Relaxed structures: Cmc21 Ca3Ti2O7(100) on P-4m2 InGaP2(001) [zincblende (100)]

1 cell of Ca3Ti2O7(100) on 2 of InGaP2(001), with [001] along [110]; the film is strained by +4.4% and +3.7% in the plane and −3.0% along its normal. The learned potential PET-MAD placed the film on the substrate, for up to three pairs of terminations. DFT then relaxed up to 6 Å on each side of the interface, with the rest of the substrate held and the rest of the film rigid, and the same atoms of each slab alone.

The interface (12 Ca, 8 Ga, 8 In, 28 O, 16 P and 8 Ti atoms), relaxed in r2SCAN+rVV10:
80
Lattice="3.9847 3.9847 0 -3.9847 3.9847 0 0 0 53.76" pbc="T T F"
Ga -1.991 5.976 7.02
P -1.991 3.791 7.107
P 1.992 4.178 7.106
In -0.001 3.982 8.747
In -0.001 7.968 8.745
P -0.002 1.989 10.306
P 0.003 5.975 10.306
Ga -1.992 1.992 11.602
Ga 1.992 1.992 11.602
P -1.992 3.985 12.909
P 1.992 3.985 12.909
In 0 0 14.457
In 0 3.985 14.457
P 0 1.992 16.005
P 0 5.977 16.005
Ga -1.992 1.992 17.312
Ga 1.992 1.992 17.312
P -1.992 3.985 18.618
P 1.992 3.985 18.618
In 0 0 20.166
In 0 3.985 20.166
P 0 1.992 21.715
P 0 5.977 21.715
Ga -1.992 1.992 23.021
Ga 1.992 1.992 23.021
P -1.972 3.983 24.307
P 1.973 3.987 24.341
In 0.029 7.909 25.834
In -0.029 3.927 25.914
P 0.165 1.914 27.493
P -0.185 5.986 27.454
Ga 1.979 5.687 28.081
O 1.741 5.128 29.872
Ca 0.289 3.252 30.119
O -1.728 4.355 30.058
Ca 0.285 7.21 30.146
O 0.051 1.287 31.505
O 2.383 2.907 31.454
Ti -1.769 5.021 31.733
Ti 2.18 5.072 31.826
O 0.085 4.653 32.074
O -2.208 2.852 32.153
Ca 0.079 2.868 33.653
O 2.437 4.599 33.653
O -2.157 5.261 33.673
Ca 0.008 6.788 33.684
O -2.128 2.872 35.226
O 0.061 4.669 35.223
Ti -1.763 5.013 35.55
Ti 2.219 5.027 35.552
O 0.084 1.222 35.818
O 2.387 2.895 35.813
Ca 0.272 3.19 37.17
Ca 0.375 7.048 37.167
O -1.702 4.508 37.388
O 1.7 5.099 37.39
O 0.29 2.516 39.338
O -0.292 7.091 39.336
Ca 2.369 5.056 39.559
Ca -1.722 5.181 39.556
O -1.908 3.213 40.907
O 0.395 4.887 40.914
Ti 0.229 3.02 41.177
Ti 0.226 7.018 41.174
O -0.135 0.879 41.5
O 2.055 2.677 41.503
Ca -1.945 4.848 43.038
Ca 2.049 4.843 43.041
O -0.201 3.242 43.059
O 0.449 6.603 43.058
O -0.172 0.865 44.623
O 2.042 2.634 44.617
Ti 0.231 3.043 44.968
Ti 0.242 7.02 44.97
O 0.441 4.895 45.243
O -1.897 3.248 45.251
Ca 2.467 5.048 46.497
Ca -1.738 5.273 46.497
O 0.287 2.472 46.744
O -0.338 7.076 46.744

The strained slab of Cmc21 Ca3Ti2O7(100) alone (12 Ca, 28 O and 8 Ti atoms), relaxed in r2SCAN+rVV10:
48
Lattice="3.9847 3.9847 0 -3.9847 3.9847 0 0 0 30.24" pbc="T T F"
O -1.696 4.465 6.738
O 1.657 5.095 6.739
Ca 0.253 3.291 6.983
Ca 0.483 7.045 6.983
O 0.105 1.285 8.231
O 2.463 2.912 8.233
Ti -1.762 5.044 8.514
Ti 2.238 5.032 8.514
O -2.172 2.862 8.87
O 0.054 4.621 8.871
Ca 0.027 2.847 10.445
O 2.461 4.624 10.421
O -2.173 5.265 10.42
Ca 0.036 6.81 10.443
O -2.124 2.877 11.984
O 0.064 4.674 11.98
Ti -1.76 5.018 12.307
Ti 2.222 5.032 12.31
O 0.088 1.227 12.575
O 2.39 2.899 12.571
Ca 0.275 3.195 13.927
Ca 0.378 7.053 13.924
O -1.698 4.512 14.145
O 1.704 5.103 14.147
O 0.294 2.521 16.095
O -0.289 7.095 16.094
Ca 2.372 5.061 16.316
Ca -1.718 5.186 16.314
O -1.904 3.218 17.665
O 0.399 4.892 17.671
Ti 0.232 3.025 17.934
Ti 0.23 7.023 17.931
O -0.131 0.884 18.258
O 2.058 2.682 18.261
O -0.198 3.247 19.816
Ca 2.052 4.848 19.798
Ca -1.942 4.853 19.796
O 0.452 6.607 19.816
O -0.169 0.87 21.38
O 2.045 2.639 21.375
Ti 0.234 3.048 21.725
Ti 0.246 7.025 21.727
O -1.894 3.253 22.009
O 0.444 4.899 22
Ca 2.47 5.053 23.254
Ca -1.735 5.277 23.254
O 0.29 2.477 23.502
O -0.335 7.081 23.501

The interface (12 Ca, 8 Ga, 8 In, 28 O, 16 P and 8 Ti atoms), relaxed in r2SCAN+rVV10:
80
Lattice="3.9847 3.9847 0 -3.9847 3.9847 0 0 0 53.76" pbc="T T F"
In -0.005 0.008 7.049
P -0.003 2.363 7.386
P -0.003 5.621 7.387
Ga 1.988 1.993 8.778
Ga 1.987 5.978 8.777
P -2.006 3.985 10.11
P 2.007 3.985 10.11
In 0 0 11.656
In 0 3.985 11.656
P 0 1.992 13.205
P 0 5.977 13.205
Ga -1.992 1.992 14.511
Ga 1.992 1.992 14.511
P -1.992 3.985 15.818
P 1.992 3.985 15.818
In 0 0 17.366
In 0 3.985 17.366
P 0 1.992 18.914
P 0 5.977 18.914
Ga -1.992 1.992 20.22
Ga 1.992 1.992 20.22
P -1.992 3.985 21.527
P 1.992 3.985 21.527
In 0 0 23.075
In 0 3.985 23.075
P -0.007 2.011 24.636
P 0.012 5.966 24.604
Ga -1.953 5.945 25.916
Ga 1.958 5.964 25.962
P -2.303 4.026 27.298
P 2.333 3.965 27.289
In 0.02 3.683 27.949
O -0.356 2.805 29.89
O 0.183 5.943 30.003
Ca 2.269 4.891 30.107
Ca -1.804 4.777 30.19
O 0.281 0.528 31.431
O 1.967 2.894 31.477
Ti 0.137 6.613 31.706
Ti 0.119 2.731 31.793
O -2 2.313 32.041
O -0.287 4.495 32.154
O 0.334 2.214 33.628
Ca 2.036 4.517 33.629
O -0.242 6.884 33.642
Ca -2.075 4.422 33.673
O -2.017 2.305 35.196
O -0.221 4.492 35.2
Ti 0.141 2.663 35.526
Ti 0.144 6.633 35.523
O 0.309 0.531 35.787
O 1.991 2.843 35.792
Ca -1.703 4.684 37.14
Ca 2.179 4.811 37.144
O -0.377 2.735 37.364
O 0.205 6.128 37.362
O 2.197 4.137 39.312
O -2.37 4.726 39.31
Ca 0.291 2.692 39.532
Ca 0.185 6.801 39.53
O -1.682 2.523 40.887
O -0.001 4.834 40.881
Ti -1.851 4.654 41.148
Ti 2.136 4.641 41.151
O -0.023 0.313 41.477
O 1.772 2.5 41.474
Ca -0.029 2.479 43.014
O -1.629 4.239 43.032
O 1.706 4.863 43.032
Ca -0.038 6.468 43.012
O -0.036 0.27 44.591
O 1.735 2.486 44.597
Ti -1.835 4.656 44.943
Ti 2.138 4.664 44.941
O -1.637 2.531 45.217
O 0.01 4.869 45.225
Ca 0.389 2.684 46.471
Ca 0.169 6.893 46.471
O 2.194 4.093 46.718
O -2.416 4.712 46.718
